Relaxed structures from a DFT study of an O vacancy holding one H in amorphous In-Ga-Zn oxide (In:Ga:Zn = 4:2:3)

They can include metastable forms and reference structures, such as a clean host or a free molecule. Learned potentials proposed many of the starting structures, and made any amorphous part.

A periodic cell (Ga16HIn32O95Zn24, charge +1), relaxed in r2SCAN:
168
Lattice="12.8314 0 0 0 12.8314 0 0 0 12.8314" pbc="T T T"
O 11.697 1.532 0.055
O 4.767 2.658 0.113
Zn 7.324 9.495 0.159
In 6.746 1.772 0.342
O 5.475 10.351 0.301
O 0.727 12.175 0.295
O 12.384 4.459 0.381
O 9.614 12.503 0.445
O 2.231 9.179 0.461
Zn 4.164 8.998 0.622
O 8.663 2.704 0.701
O 6.241 5.62 0.67
Zn 8.369 6.165 0.675
Zn 0.534 1.193 0.857
O 7.798 7.917 1.123
In 3.701 1.031 1.207
O 1.948 2.248 1.225
In 1.679 4.291 1.206
O 1.945 6.409 1.291
O 11.8 7.082 1.344
Zn 5.189 4.133 1.416
O 5.773 0.407 1.514
In 10.268 1.558 1.595
Zn 11.341 9.039 1.595
In 1.672 10.829 1.652
O 7.695 10.632 1.764
O 9.074 5.097 2.131
In 11.283 5.032 2.232
Zn 6.348 7.024 2.166
O 4.602 7.817 2.215
O 3.524 11.668 2.183
In 5.729 11.259 2.274
O 6.485 3.03 2.363
In 9.407 11.583 2.36
O 11.262 12.712 2.447
O 3.571 4.41 2.479
Zn 3.473 6.295 2.608
O 0.311 9.431 2.586
Ga 8.278 3.355 2.651
In 0.678 7.325 2.761
O 11.027 3.046 2.924
Zn 8.083 8.912 2.872
O 10.016 9.586 2.969
O 0.492 5.117 3.084
O 8.726 1.494 3.161
O 3.848 1.452 3.329
Zn 5.834 1.413 3.467
O 1.123 11.943 3.468
O 7.596 7.125 3.721
O 6.11 9.636 3.715
Ga 12.319 12.687 3.901
Ga 8.957 5.918 4.021
O 10.789 6.166 3.976
O 2.554 7.326 3.996
Zn 3.432 3.185 4.058
In 4.345 8.596 4.196
O 5.518 12.311 4.188
In 3.312 12.37 4.235
O 8.591 11.716 4.32
O 8.691 4.067 4.378
O 1.568 2.806 4.512
In 0.587 10.086 4.639
Ga 0.576 4.302 4.723
O 0.072 7.915 4.837
O 2.927 10.149 4.785
Ga 8.289 0.651 4.921
Zn 9.962 10.169 4.943
In 10.517 2.781 5
O 11.636 11.296 4.988
O 6.856 1.946 5.142
O 12.31 1.199 5.171
O 5.283 7.092 5.28
In 6.727 10.923 5.33
H 11.947 3.999 5.416
Ga 1.185 1.596 5.837
O 4.101 3.678 5.806
In 11.169 7.078 5.821
O 2.132 0.049 5.897
O 9.793 1.046 5.877
Zn 7.574 3.584 5.903
Zn 5.021 5.324 5.885
O 9.025 6.648 5.921
In 1.701 7.172 5.942
O 8.2 9.459 5.973
O 1.392 5.163 6.146
In 7.134 7.56 6.089
O 10.951 9.059 6.525
Zn 11.206 12.675 6.453
Ga 3.275 9.963 6.636
O 5.134 10.321 6.551
O 7.346 12.647 6.555
O 6.829 5.15 6.716
O 0.99 10.213 6.718
Zn 6.017 1.474 6.822
O 9.354 3.435 6.866
O 3.261 8.124 6.89
Zn 9.194 5.339 7.337
O 4.464 0.568 7.392
O 11.137 5.746 7.407
O 1.299 2.475 7.482
In 2.815 4.041 7.462
Ga 12.463 9.334 7.617
Zn 9.348 9.528 7.597
Zn 1.643 12.008 7.615
O 0.397 7.642 7.678
O 10.073 11.555 7.809
O 4.341 5.527 7.866
O 12.562 12.747 7.929
Ga 8.389 12.268 8.04
O 6.168 7.863 8.146
Ga 4.407 7.347 8.173
O 3.148 10.849 8.24
In 5.233 11.56 8.277
In 12.351 4.521 8.436
O 6.465 2.584 8.455
O 11.658 2.566 8.598
In 9.54 2.625 8.749
In 6.266 4.663 8.729
O 7.252 10.988 8.687
O 1.513 5.03 8.941
Ga 3.774 1.281 8.954
Ga 0.388 1.466 8.979
O 8.431 4.944 9.107
O 2.121 0.455 9.222
O 8.434 0.874 9.192
O 9.014 8.519 9.18
O 11.876 9.926 9.242
Ga 11.511 11.772 9.233
O 3.611 3.051 9.447
In 1.33 7.07 9.364
O 3.263 7.743 9.623
In 6.976 9.149 9.761
O 5.181 0.417 9.891
Zn 3.268 9.692 9.92
Ga 6.806 1.445 9.995
O 5.116 10.306 10.159
In 8.973 6.56 10.294
Zn 2.004 3.826 10.462
O 11.923 5.014 10.467
O 12.543 12.753 10.52
O 0.762 2.414 10.599
O 5.425 5.128 10.587
O 1.697 10.361 10.709
O 10.237 11.598 10.651
O 9.931 2.704 10.809
In 10.236 9.475 10.799
O 7.173 7.409 11.016
In 1.719 12.373 11.123
O 7.039 2.838 11.255
Zn 4.494 3.643 11.331
O 0.799 7.42 11.347
O 10.5 7.525 11.31
O 8.18 10.057 11.406
In 11.859 3.139 11.481
In 5.221 11.841 11.639
Zn 8.563 11.98 11.644
O 6.989 0.208 11.666
Ga 8.664 3.532 11.805
Ga 5.871 6.414 11.817
O 2.672 4.716 12.035
O 9.105 5.268 12.011
Zn 0.676 9.395 11.99
In 11.931 6.319 12.139
In 2.631 6.852 12.227
O 4.498 7.57 12.159
O 3.448 12.783 12.214
In 11.509 12.151 12.345
O 11.68 9.926 12.612

A periodic cell (Ga16HIn32O95Zn24, charge +1), relaxed in HSE06:
168
Lattice="12.8314 0 0 0 12.8314 0 0 0 12.8314" pbc="T T T"
O 11.701 1.532 0.071
O 4.78 2.657 0.103
Zn 7.31 9.497 0.158
In 6.751 1.768 0.333
O 5.459 10.354 0.299
O 0.729 12.151 0.319
O 12.374 4.465 0.397
O 2.215 9.174 0.486
O 9.639 12.486 0.452
Zn 4.151 8.992 0.615
O 8.674 2.686 0.682
O 6.217 5.638 0.666
Zn 8.332 6.137 0.69
Zn 0.533 1.16 0.881
O 7.788 7.915 1.116
In 3.707 1.043 1.193
O 1.943 2.243 1.208
In 1.668 4.275 1.215
O 1.916 6.387 1.316
O 11.802 7.074 1.348
Zn 5.193 4.126 1.41
O 5.764 0.403 1.491
In 10.269 1.553 1.597
Zn 11.354 9.036 1.597
In 1.669 10.816 1.672
O 7.685 10.64 1.764
O 9.072 5.079 2.135
In 11.277 5.028 2.242
Zn 6.334 7.046 2.162
O 4.582 7.811 2.224
O 3.515 11.66 2.187
O 6.499 3.025 2.347
In 5.723 11.261 2.265
In 9.395 11.587 2.359
O 3.568 4.41 2.466
O 11.246 12.72 2.471
Zn 3.446 6.292 2.627
O 0.317 9.411 2.61
Ga 8.288 3.34 2.651
In 0.663 7.314 2.784
Zn 8.096 8.91 2.85
O 11.005 3.048 2.929
O 10.014 9.604 2.956
O 8.715 1.483 3.14
O 0.472 5.115 3.098
O 3.849 1.446 3.312
Zn 5.838 1.41 3.454
O 1.108 11.917 3.477
O 7.602 7.127 3.707
O 6.088 9.647 3.714
Ga 12.31 12.669 3.913
Zn 3.425 3.179 4.046
Ga 8.944 5.909 4.021
O 10.772 6.165 3.975
O 2.539 7.329 4.009
In 4.341 8.588 4.194
O 5.519 12.31 4.171
In 3.323 12.362 4.217
O 8.585 11.724 4.309
O 8.697 4.058 4.378
O 1.557 2.81 4.5
In 0.584 10.08 4.649
Ga 0.581 4.306 4.733
O 2.938 10.144 4.784
Ga 8.3 0.656 4.913
O 0.062 7.905 4.856
Zn 9.955 10.179 4.936
In 10.526 2.799 5.002
O 11.633 11.286 5.001
O 6.862 1.937 5.142
O 12.333 1.178 5.179
O 5.301 7.105 5.28
In 6.726 10.932 5.316
H 11.942 4.004 5.434
O 9.812 1.065 5.848
Ga 1.21 1.585 5.814
O 4.069 3.711 5.792
In 11.146 7.075 5.811
O 2.163 0.044 5.878
Zn 7.589 3.572 5.909
Zn 5.037 5.329 5.897
O 9.007 6.645 5.916
In 1.692 7.181 5.952
O 8.203 9.473 5.969
O 1.395 5.176 6.141
In 7.141 7.585 6.077
O 10.954 9.038 6.534
O 7.37 12.644 6.544
Zn 11.217 12.682 6.464
Ga 3.305 9.968 6.622
O 5.151 10.353 6.553
O 6.826 5.125 6.723
O 0.972 10.216 6.714
Zn 6.034 1.455 6.83
O 9.359 3.438 6.886
O 3.274 8.129 6.854
O 4.477 0.564 7.417
Zn 9.184 5.348 7.352
O 11.132 5.768 7.405
O 1.361 2.448 7.459
In 2.81 4.057 7.452
Ga 12.466 9.319 7.619
Zn 9.363 9.531 7.599
Zn 1.65 12.011 7.604
O 0.433 7.648 7.709
O 10.079 11.569 7.815
O 4.344 5.532 7.87
Ga 8.393 12.266 8.038
O 12.565 12.765 7.96
Ga 4.429 7.357 8.133
O 6.18 7.894 8.117
O 3.154 10.846 8.22
In 5.23 11.567 8.285
O 6.449 2.585 8.461
O 11.69 2.603 8.541
In 12.316 4.578 8.484
In 9.591 2.587 8.73
In 6.276 4.658 8.73
O 7.243 11.011 8.694
Ga 0.421 1.502 8.931
O 1.496 5.035 8.931
Ga 3.776 1.284 8.966
O 8.402 5.013 9.112
O 2.126 0.454 9.233
O 8.44 0.888 9.171
O 9.002 8.539 9.191
O 11.872 9.923 9.235
Ga 11.527 11.766 9.254
In 1.386 7.07 9.37
O 3.592 3.05 9.457
O 3.296 7.762 9.576
In 6.976 9.174 9.752
O 5.185 0.432 9.906
Zn 3.283 9.697 9.902
Ga 6.813 1.446 9.989
O 5.124 10.333 10.16
In 8.925 6.592 10.323
Zn 1.979 3.825 10.454
O 11.948 5.003 10.51
O 0.732 2.411 10.572
O 5.44 5.114 10.589
O 12.552 12.701 10.567
O 1.729 10.361 10.726
O 10.241 11.584 10.656
O 9.958 2.744 10.779
In 10.235 9.471 10.796
O 7.124 7.44 11.011
In 1.721 12.364 11.128
O 7.06 2.818 11.254
Zn 4.48 3.636 11.316
O 0.814 7.402 11.34
O 10.499 7.518 11.292
O 8.186 10.048 11.41
In 11.87 3.132 11.511
In 5.22 11.854 11.645
O 6.993 0.198 11.669
Zn 8.569 11.966 11.66
Ga 8.675 3.526 11.79
Ga 5.841 6.418 11.807
O 2.643 4.706 12.041
O 9.059 5.271 12.003
Zn 0.693 9.391 11.989
In 11.927 6.329 12.145
O 4.448 7.545 12.16
O 3.445 12.786 12.214
In 2.599 6.824 12.274
In 11.518 12.125 12.354
O 11.687 9.913 12.609

A periodic cell (Ga16HIn32O95Zn24, charge -1), relaxed in r2SCAN:
168
Lattice="12.8314 0 0 0 12.8314 0 0 0 12.8314" pbc="T T T"
Zn 0.696 1.502 0.175
O 4.787 2.713 0.152
Zn 7.304 9.434 0.181
O 0.755 12.323 0.225
O 5.441 10.292 0.308
In 6.755 1.774 0.368
O 12.366 4.492 0.413
O 2.169 9.363 0.415
O 9.596 12.55 0.45
Zn 4.049 8.957 0.579
O 8.666 2.709 0.75
O 6.291 5.637 0.786
Zn 8.385 6.145 0.86
O 1.99 6.513 0.995
O 2 2.344 1.136
In 1.737 4.396 1.104
In 3.709 1.076 1.225
O 7.843 7.928 1.236
O 5.774 0.413 1.528
Zn 5.24 4.138 1.499
O 11.786 7.152 1.463
In 10.346 1.589 1.607
Zn 11.343 9.137 1.642
In 1.636 10.958 1.615
O 7.684 10.661 1.753
O 9.136 5.048 2.248
O 4.688 7.902 2.21
O 3.534 11.723 2.174
In 11.373 5.008 2.327
Zn 6.396 7.036 2.307
In 5.72 11.239 2.259
O 6.528 3.03 2.448
Zn 3.482 6.42 2.371
In 9.343 11.668 2.395
O 11.266 12.656 2.393
O 3.607 4.507 2.512
In 0.794 7.422 2.629
O 0.308 9.501 2.567
Ga 8.338 3.293 2.768
Zn 8.101 8.945 2.943
O 11.08 3.029 2.98
O 0.654 5.208 2.957
O 10 9.64 2.99
O 8.742 1.41 3.165
O 3.891 1.487 3.355
Zn 5.903 1.386 3.502
O 1.161 11.93 3.478
O 6.179 9.628 3.745
O 7.692 7.083 3.834
Ga 12.33 12.637 3.832
O 2.574 7.43 3.868
Zn 3.556 3.23 4.098
Ga 9.039 5.85 4.145
O 10.861 6.109 4.069
In 4.39 8.582 4.208
O 5.561 12.293 4.176
In 3.374 12.364 4.226
O 8.662 11.725 4.391
O 1.639 2.956 4.505
O 8.798 3.997 4.495
In 0.637 10.086 4.64
Ga 1.045 4.661 4.673
O 0.16 7.969 4.841
O 2.997 10.169 4.806
Ga 8.339 0.679 5.04
Zn 10.003 10.141 4.967
O 11.664 11.282 4.985
O 12.403 1.129 5.091
In 10.796 2.861 5.131
O 6.905 1.971 5.206
O 5.306 7.032 5.234
In 6.799 10.913 5.352
H 12.824 5.465 5.56
Ga 1.253 1.617 5.704
O 2.426 5.302 5.808
O 2.204 0.08 5.865
O 9.865 1.133 5.949
O 4.36 3.405 5.944
Zn 4.96 5.289 5.919
In 11.324 7.015 5.901
Zn 7.683 3.591 6.038
In 1.799 7.257 5.96
O 8.221 9.378 6.009
O 9.159 6.582 6.059
In 7.169 7.429 6.132
Zn 11.233 12.666 6.43
O 11.004 9.017 6.562
O 5.198 10.385 6.584
O 7.406 12.596 6.554
Zn 5.642 1.936 6.704
O 6.819 5.187 6.705
Ga 3.365 10.006 6.651
O 1.022 10.24 6.726
O 3.372 8.178 6.909
O 9.319 3.508 7.149
O 4.45 0.638 7.416
O 1.316 2.463 7.359
In 12.311 3.79 7.353
In 2.879 4.013 7.493
Zn 9.346 5.406 7.587
Ga 12.541 9.327 7.645
Zn 9.385 9.449 7.613
Zn 1.639 12.046 7.567
O 11.342 5.76 7.699
O 0.485 7.651 7.681
O 10.068 11.54 7.818
O 4.373 5.491 7.931
O 12.555 12.701 7.937
Ga 8.379 12.243 8.055
O 6.151 7.804 8.214
O 3.167 10.925 8.227
Ga 4.355 7.312 8.284
In 5.26 11.651 8.275
O 6.382 2.676 8.5
O 1.177 4.758 8.673
In 9.571 2.487 8.849
In 6.292 4.77 8.779
O 7.229 11.013 8.757
O 11.709 2.458 8.914
Ga 3.742 1.29 8.985
O 8.373 0.835 9.243
O 8.341 5.183 9.219
In 12.807 6.394 9.23
O 11.835 9.874 9.249
Ga 11.481 11.709 9.214
O 2.087 0.473 9.274
Ga 0.307 1.269 9.264
O 8.992 8.556 9.256
O 3.528 3.054 9.458
O 3.259 7.671 9.712
In 6.919 9.169 9.776
Zn 3.214 9.6 9.801
O 5.148 0.44 9.913
Ga 6.748 1.498 9.99
O 5.061 10.314 10.15
Zn 1.813 3.787 10.271
In 8.897 6.672 10.488
O 12.576 12.682 10.5
O 11.782 5.214 10.6
O 1.651 10.298 10.595
O 5.432 5.153 10.679
O 10.246 11.646 10.675
O 0.759 2.316 10.906
O 9.851 2.796 10.859
In 10.198 9.536 10.872
In 1.798 12.23 11.136
O 0.637 7.394 11.158
O 7.098 7.539 11.191
O 7.021 2.845 11.29
In 11.777 3.286 11.404
Zn 4.382 3.694 11.361
O 8.15 10.105 11.45
O 10.453 7.611 11.463
In 2.611 6.787 11.62
O 6.954 0.221 11.682
In 5.236 11.804 11.655
Zn 8.547 12.021 11.671
O 2.59 4.671 11.816
Ga 8.597 3.588 11.887
Ga 5.855 6.42 11.94
Zn 0.663 9.315 11.899
O 9.037 5.313 12.124
O 3.481 12.787 12.225
In 11.934 6.433 12.32
O 4.396 7.426 12.308
In 11.515 12.199 12.401
O 11.701 9.982 12.631
O 11.644 1.599 12.795

A periodic cell (Ga16HIn32O95Zn24, charge -1), relaxed in HSE06:
168
Lattice="12.8314 0 0 0 12.8314 0 0 0 12.8314" pbc="T T T"
O 4.804 2.714 0.138
Zn 0.682 1.48 0.231
Zn 7.292 9.435 0.185
O 0.749 12.311 0.239
O 5.431 10.306 0.31
In 6.76 1.768 0.352
O 12.356 4.504 0.431
O 2.168 9.382 0.43
O 9.614 12.53 0.459
Zn 4.047 8.957 0.573
O 8.666 2.69 0.732
O 6.281 5.649 0.786
Zn 8.367 6.122 0.87
O 1.973 6.507 0.993
O 2.013 2.359 1.116
In 1.737 4.403 1.103
In 3.723 1.092 1.219
O 7.841 7.923 1.235
O 5.774 0.42 1.516
Zn 5.249 4.132 1.493
O 11.794 7.146 1.453
In 10.333 1.58 1.622
Zn 11.354 9.127 1.645
In 1.638 10.954 1.631
O 7.676 10.669 1.753
O 4.683 7.904 2.217
O 3.527 11.731 2.179
O 9.14 5.033 2.251
In 11.369 5.007 2.337
Zn 6.392 7.045 2.303
In 5.72 11.25 2.254
O 6.539 3.034 2.445
Zn 3.463 6.431 2.361
In 9.342 11.653 2.391
O 11.245 12.662 2.421
O 3.611 4.517 2.493
In 0.791 7.411 2.635
O 0.316 9.479 2.581
Ga 8.34 3.292 2.782
Zn 8.099 8.943 2.934
O 11.074 3.03 2.978
O 0.647 5.214 2.955
O 9.997 9.644 2.982
O 8.738 1.422 3.163
O 3.898 1.485 3.342
Zn 5.912 1.389 3.496
O 1.147 11.899 3.485
O 6.167 9.639 3.743
O 7.694 7.076 3.833
Ga 12.322 12.614 3.844
O 2.567 7.437 3.87
Zn 3.552 3.231 4.077
O 10.853 6.121 4.061
Ga 9.037 5.847 4.154
In 4.39 8.58 4.2
O 5.56 12.291 4.164
In 3.386 12.362 4.216
O 8.653 11.729 4.372
O 1.634 2.965 4.465
O 8.805 4 4.502
In 0.632 10.07 4.645
Ga 1.05 4.665 4.664
O 3.014 10.163 4.809
O 0.163 7.957 4.861
Ga 8.345 0.677 5.042
Zn 9.992 10.143 4.961
O 11.66 11.266 4.995
O 12.424 1.111 5.088
In 10.821 2.85 5.119
O 6.908 1.964 5.218
O 5.314 7.058 5.247
In 6.797 10.915 5.344
H 12.81 5.446 5.557
Ga 1.271 1.627 5.671
O 2.225 0.093 5.843
O 2.408 5.315 5.81
O 9.882 1.136 5.923
O 4.348 3.425 5.93
Zn 4.972 5.304 5.929
In 11.32 7 5.897
In 1.8 7.264 5.97
O 8.219 9.378 6.006
Zn 7.704 3.584 6.052
O 9.157 6.576 6.062
In 7.176 7.428 6.131
Zn 11.243 12.667 6.44
O 7.433 12.578 6.539
O 11.004 8.988 6.567
Ga 3.393 10.004 6.643
O 5.211 10.414 6.591
Zn 5.613 1.957 6.699
O 6.818 5.187 6.703
O 1.006 10.233 6.716
O 3.366 8.183 6.918
O 9.305 3.499 7.199
O 1.344 2.502 7.299
In 12.326 3.771 7.331
O 4.452 0.64 7.437
In 2.881 4.031 7.484
Zn 1.638 12.046 7.543
Zn 9.361 5.398 7.6
Ga 12.541 9.31 7.639
Zn 9.392 9.436 7.611
O 11.363 5.743 7.684
O 0.497 7.645 7.701
O 10.064 11.543 7.829
O 4.379 5.498 7.935
O 12.558 12.679 7.957
Ga 8.374 12.237 8.056
O 6.147 7.834 8.207
O 3.163 10.926 8.209
Ga 4.363 7.319 8.283
In 5.247 11.66 8.285
O 6.354 2.691 8.499
O 1.177 4.752 8.659
In 6.3 4.774 8.775
O 7.209 11.039 8.772
In 9.62 2.446 8.851
O 11.726 2.419 8.86
Ga 3.732 1.296 8.995
O 8.367 0.848 9.224
O 8.312 5.263 9.209
In 12.808 6.372 9.219
O 11.83 9.86 9.24
Ga 11.481 11.685 9.22
O 2.077 0.483 9.293
Ga 0.287 1.24 9.303
O 8.977 8.578 9.267
O 3.509 3.057 9.451
O 3.285 7.678 9.721
In 6.913 9.19 9.77
Zn 3.211 9.608 9.792
O 5.144 0.459 9.923
Ga 6.744 1.508 9.969
O 5.057 10.339 10.154
Zn 1.792 3.775 10.261
In 8.855 6.703 10.51
O 12.575 12.66 10.52
O 11.848 5.203 10.624
O 1.668 10.315 10.614
O 5.45 5.146 10.681
O 10.253 11.631 10.682
O 9.889 2.841 10.842
O 0.726 2.318 10.911
In 10.195 9.529 10.874
O 0.647 7.395 11.158
O 7.062 7.567 11.194
In 1.8 12.235 11.153
O 7.048 2.823 11.278
Zn 4.365 3.703 11.348
O 10.46 7.598 11.433
In 11.788 3.299 11.467
O 8.159 10.093 11.457
In 2.606 6.776 11.605
O 6.951 0.206 11.687
In 5.232 11.816 11.658
Zn 8.545 12.003 11.692
O 2.576 4.674 11.804
Ga 8.61 3.579 11.878
Ga 5.841 6.422 11.938
Zn 0.676 9.316 11.903
O 8.996 5.314 12.111
O 3.48 12.792 12.232
In 11.947 6.446 12.315
O 4.371 7.401 12.325
In 11.515 12.184 12.403
O 11.699 9.979 12.63
O 11.637 1.594 12.823

A periodic cell (Ga16HIn32O95Zn24, charge +1), relaxed in r2SCAN:
168
Lattice="12.8314 0 0 0 12.8314 0 0 0 12.8314" pbc="T T T"
Zn 7.344 9.528 0.142
O 4.804 2.654 0.223
O 12.369 4.454 0.335
O 5.487 10.352 0.293
O 0.76 12.138 0.262
In 6.791 1.774 0.383
O 9.656 12.474 0.389
O 2.224 9.159 0.456
O 8.698 2.704 0.636
Zn 4.158 9.022 0.613
O 6.203 5.663 0.686
Zn 8.307 6.175 0.673
Zn 0.569 1.163 0.795
O 7.777 7.946 1.12
In 3.715 1.018 1.228
O 1.945 2.229 1.255
In 1.643 4.266 1.254
O 1.917 6.377 1.331
O 11.789 7.074 1.31
O 5.781 0.385 1.498
In 10.285 1.508 1.454
Zn 5.277 4.134 1.544
Zn 11.355 9.04 1.577
In 1.679 10.799 1.657
O 7.704 10.654 1.77
O 9.015 5.162 2.14
In 11.226 5.071 2.18
Zn 6.334 7.095 2.186
O 4.569 7.834 2.218
O 3.536 11.652 2.178
In 5.734 11.248 2.277
O 6.62 3.023 2.372
In 9.39 11.659 2.36
O 11.313 12.713 2.388
O 3.589 4.411 2.48
Zn 3.464 6.288 2.626
O 0.319 9.387 2.592
Ga 8.474 3.299 2.654
O 10.677 3.103 2.763
In 0.634 7.27 2.793
Zn 8.147 8.94 2.835
O 10.04 9.633 2.932
O 8.678 1.3 3.015
O 0.405 5.059 3.088
O 3.878 1.456 3.336
Zn 5.881 1.423 3.446
O 1.152 11.894 3.462
O 7.61 7.193 3.741
O 6.111 9.631 3.745
Ga 12.341 12.63 3.858
Zn 3.374 3.186 4.037
Ga 8.904 5.902 3.996
O 10.722 6.231 3.951
O 2.534 7.29 4.019
In 4.32 8.592 4.202
O 5.53 12.319 4.178
In 3.333 12.368 4.232
O 8.725 4.062 4.4
O 8.659 11.723 4.354
O 1.538 2.824 4.526
In 0.601 10.044 4.641
Ga 0.31 4.184 4.77
O 2.933 10.147 4.779
Ga 8.402 0.696 4.856
O 0.053 7.878 4.86
Zn 9.982 10.196 4.919
In 10.785 2.966 5.049
O 11.656 11.268 4.977
O 12.366 1.102 5.145
O 6.912 1.91 5.113
O 5.303 7.076 5.253
In 6.747 10.985 5.319
O 9.845 1.242 5.842
Ga 1.203 1.579 5.825
O 4.093 3.697 5.757
In 11.104 7.084 5.793
O 2.183 0.051 5.906
Zn 7.667 3.491 5.901
Zn 5.065 5.311 5.867
In 1.666 7.068 5.95
O 8.965 6.668 5.993
In 7.113 7.742 5.978
O 8.243 9.531 5.962
O 1.228 5.078 6.189
Zn 11.208 12.742 6.41
O 10.956 9.026 6.547
O 5.158 10.292 6.53
O 7.428 12.667 6.547
Ga 3.281 9.93 6.624
O 1.012 10.156 6.72
Zn 6.091 1.415 6.8
O 6.778 4.956 6.767
O 3.248 8.083 6.83
O 9.429 3.661 6.985
H 10.615 4.803 6.981
O 11.235 5.532 7.258
O 4.521 0.529 7.362
In 2.825 4.014 7.394
Zn 8.624 5.469 7.416
O 1.261 2.477 7.483
Ga 12.486 9.28 7.617
Zn 9.367 9.552 7.601
Zn 1.665 11.98 7.592
O 0.346 7.555 7.703
O 4.344 5.531 7.836
O 10.107 11.583 7.764
O 12.601 12.719 7.885
Ga 8.421 12.274 8.047
Ga 4.433 7.351 8.113
O 6.185 7.905 8.083
O 3.168 10.821 8.223
In 5.247 11.533 8.266
In 12.551 4.375 8.388
O 6.53 2.506 8.451
O 11.677 2.5 8.634
In 9.564 2.614 8.74
O 7.278 10.988 8.669
In 6.082 4.517 8.793
Ga 3.828 1.269 8.91
O 1.629 5.016 8.946
Ga 0.418 1.397 9.002
O 2.176 0.441 9.203
O 8.491 0.856 9.229
O 8.228 5.009 9.216
O 9.011 8.523 9.17
O 11.892 9.909 9.225
Ga 11.546 11.757 9.18
O 3.691 3.061 9.296
In 1.373 7.039 9.367
O 3.297 7.751 9.561
In 6.98 9.163 9.742
O 5.204 0.398 9.884
Zn 3.302 9.671 9.916
Ga 6.835 1.42 10.021
O 5.139 10.315 10.158
In 8.914 6.597 10.336
Zn 2.156 3.777 10.429
O 11.991 5.02 10.368
O 12.603 12.747 10.463
O 0.829 2.433 10.565
O 5.334 5.153 10.639
O 10.281 11.598 10.605
O 1.727 10.34 10.693
O 9.939 2.776 10.783
In 10.26 9.474 10.779
O 7.126 7.467 11.047
In 1.775 12.348 11.102
O 7.013 2.851 11.255
O 0.812 7.408 11.338
O 10.509 7.519 11.274
In 11.898 3.152 11.413
O 8.211 10.07 11.388
Zn 4.518 3.755 11.579
In 5.246 11.857 11.644
Zn 8.6 11.992 11.589
O 7.022 0.218 11.67
Ga 8.645 3.565 11.771
Ga 5.828 6.461 11.833
O 9.098 5.295 12.026
Zn 0.693 9.383 11.97
O 2.672 4.689 12.068
In 11.931 6.296 12.084
O 4.441 7.598 12.144
O 3.473 12.801 12.213
In 2.6 6.835 12.286
In 11.555 12.12 12.297
O 11.7 9.911 12.579
O 11.75 1.505 12.787
